Relaxed structures: Sn(100) on ZrO2(101) (tetragonal zirconia structure)

The metal film is strained to fit the substrate, and the learned potential PET-MAD placed it. DFT then relaxed the substrate's upper half and the film's two nearest planes, with the rest of the film rigid.

The strained film alone (48 Sn atoms), relaxed in r2SCAN+rVV10:
48
Lattice="-6.3211 0 0 0 -17.9674 0 0 0 30.0642" pbc="T T F"
Sn -3.262 -13.142 15.719
Sn -0.118 -13.147 15.715
Sn -3.27 -1.169 15.718
Sn -0.124 -1.161 15.709
Sn -3.104 -10.154 15.843
Sn -6.176 -7.154 15.85
Sn -3.019 -7.155 15.844
Sn -3.097 -4.154 15.848
Sn -6.312 -16.138 15.876
Sn -3.158 -16.14 15.87
Sn -6.269 -10.152 15.858
Sn -6.265 -4.156 15.858
Sn -4.74 -16.137 18.591
Sn -1.582 -16.137 18.592
Sn -4.263 -13.146 18.562
Sn -1.105 -13.149 18.556
Sn -4.823 -10.165 18.595
Sn -1.66 -10.166 18.575
Sn -4.497 -7.153 18.587
Sn -1.333 -7.153 18.59
Sn -4.826 -4.141 18.595
Sn -1.662 -4.141 18.574
Sn -4.262 -1.16 18.564
Sn -1.103 -1.158 18.552
Sn -5.771 -16.137 21.528
Sn -2.611 -16.137 21.528
Sn -3.401 -13.142 21.528
Sn -0.24 -13.142 21.528
Sn -5.771 -10.148 21.528
Sn -2.611 -10.148 21.528
Sn -3.401 -7.153 21.528
Sn -0.24 -7.153 21.528
Sn -5.771 -4.159 21.528
Sn -2.611 -4.159 21.528
Sn -3.401 -1.164 21.528
Sn -0.24 -1.164 21.528
Sn -4.981 -16.137 24.462
Sn -1.821 -16.137 24.462
Sn -4.191 -13.142 24.462
Sn -1.03 -13.142 24.462
Sn -4.981 -10.148 24.462
Sn -1.821 -10.148 24.462
Sn -4.191 -7.153 24.462
Sn -1.03 -7.153 24.462
Sn -4.981 -4.159 24.462
Sn -1.821 -4.159 24.462
Sn -4.191 -1.164 24.462
Sn -1.03 -1.164 24.462

The substrate's slab alone (60 O and 30 Zr atoms), relaxed in r2SCAN+rVV10:
90
Lattice="-6.3211 0 0 0 -17.9674 0 0 0 30.0642" pbc="T T F"
O -1.021 -15.983 5.5
O -1.021 -12.389 5.5
O -1.021 -8.796 5.5
O -1.021 -5.202 5.5
O -1.021 -1.609 5.5
O -4.515 -17.923 5.751
O -4.515 -14.33 5.751
O -4.515 -10.736 5.751
O -4.515 -7.143 5.751
O -4.515 -3.549 5.751
Zr -5.489 -16.095 6.36
Zr -5.489 -12.501 6.36
Zr -5.489 -8.908 6.36
Zr -5.489 -5.314 6.36
Zr -5.489 -1.721 6.36
Zr -2.247 -14.448 6.455
Zr -2.247 -10.854 6.455
Zr -2.247 -7.261 6.455
Zr -2.247 -3.667 6.455
Zr -2.247 -0.074 6.455
O -3.082 -16.177 7.049
O -3.082 -12.584 7.049
O -3.082 -8.99 7.049
O -3.082 -5.397 7.049
O -3.082 -1.803 7.049
O -0.366 -17.858 7.276
O -0.366 -14.265 7.276
O -0.366 -10.671 7.276
O -0.366 -7.078 7.276
O -0.366 -3.484 7.276
O -5.256 -16.073 8.438
O -5.256 -12.48 8.438
O -5.256 -8.886 8.438
O -5.256 -5.293 8.438
O -5.256 -1.7 8.438
O -2.499 -14.374 8.737
O -2.499 -10.78 8.737
O -2.499 -7.187 8.737
O -2.499 -3.594 8.737
O -2.499 0 8.737
Zr -3.353 -16.171 9.327
Zr -0.193 -14.374 9.327
Zr -3.353 -12.577 9.327
Zr -0.193 -10.78 9.327
Zr -3.353 -8.984 9.327
Zr -0.193 -7.187 9.327
Zr -3.353 -5.39 9.327
Zr -0.193 -3.594 9.327
Zr -3.353 -1.797 9.327
Zr -0.193 0 9.327
O -1.084 -16.167 9.935
O -1.084 -12.574 9.935
O -1.084 -8.98 9.935
O -1.084 -5.387 9.935
O -1.084 -1.793 9.935
O -4.619 -17.87 10.213
O -4.619 -14.276 10.213
O -4.619 -10.683 10.213
O -4.619 -7.089 10.213
O -4.619 -3.496 10.213
O -3.198 -16.064 11.379
O -3.198 -12.471 11.379
O -3.198 -8.877 11.379
O -3.198 -5.284 11.379
O -3.198 -1.69 11.379
O -0.461 -14.375 11.605
O -0.461 -10.781 11.605
O -0.461 -7.188 11.605
O -0.461 -3.594 11.605
O -0.461 -0.001 11.605
Zr -1.315 -16.23 12.194
Zr -1.315 -12.637 12.194
Zr -1.315 -9.043 12.194
Zr -1.315 -5.45 12.194
Zr -1.315 -1.856 12.194
Zr -4.395 -17.902 12.296
Zr -4.395 -14.309 12.296
Zr -4.395 -10.715 12.296
Zr -4.395 -7.122 12.296
Zr -4.395 -3.528 12.296
O -5.363 -16.13 12.909
O -5.363 -12.537 12.909
O -5.363 -8.943 12.909
O -5.363 -5.35 12.909
O -5.363 -1.756 12.909
O -2.532 -17.8 13.143
O -2.532 -14.207 13.143
O -2.532 -10.613 13.143
O -2.532 -7.02 13.143
O -2.532 -3.426 13.143

The strained film alone (48 Sn atoms), relaxed in r2SCAN+rVV10:
48
Lattice="-6.3211 0 0 0 -17.9674 0 0 0 30.0642" pbc="T T F"
Sn -3.17 -16.393 15.616
Sn -0.01 -16.393 15.616
Sn -3.186 -13.399 15.615
Sn -0.026 -13.399 15.615
Sn -3.17 -10.404 15.616
Sn -0.01 -10.404 15.616
Sn -3.186 -7.41 15.615
Sn -0.026 -7.41 15.615
Sn -3.17 -4.415 15.616
Sn -0.01 -4.415 15.616
Sn -3.186 -1.42 15.615
Sn -0.026 -1.42 15.615
Sn -4.898 -16.403 18.352
Sn -1.738 -16.403 18.352
Sn -4.596 -13.408 18.354
Sn -1.436 -13.408 18.354
Sn -4.898 -10.414 18.352
Sn -1.738 -10.414 18.352
Sn -4.596 -7.419 18.354
Sn -1.436 -7.419 18.354
Sn -4.898 -4.424 18.352
Sn -1.738 -4.424 18.352
Sn -4.596 -1.429 18.354
Sn -1.436 -1.429 18.354
Sn -5.931 -16.4 21.302
Sn -2.77 -16.4 21.302
Sn -3.561 -13.405 21.302
Sn -0.4 -13.405 21.302
Sn -5.931 -10.411 21.302
Sn -2.77 -10.411 21.302
Sn -3.561 -7.416 21.302
Sn -0.4 -7.416 21.302
Sn -5.931 -4.422 21.302
Sn -2.77 -4.422 21.302
Sn -3.561 -1.427 21.302
Sn -0.4 -1.427 21.302
Sn -5.141 -16.4 24.236
Sn -1.98 -16.4 24.236
Sn -4.351 -13.405 24.236
Sn -1.19 -13.405 24.236
Sn -5.141 -10.411 24.236
Sn -1.98 -10.411 24.236
Sn -4.351 -7.416 24.236
Sn -1.19 -7.416 24.236
Sn -5.141 -4.422 24.236
Sn -1.98 -4.422 24.236
Sn -4.351 -1.427 24.236
Sn -1.19 -1.427 24.236
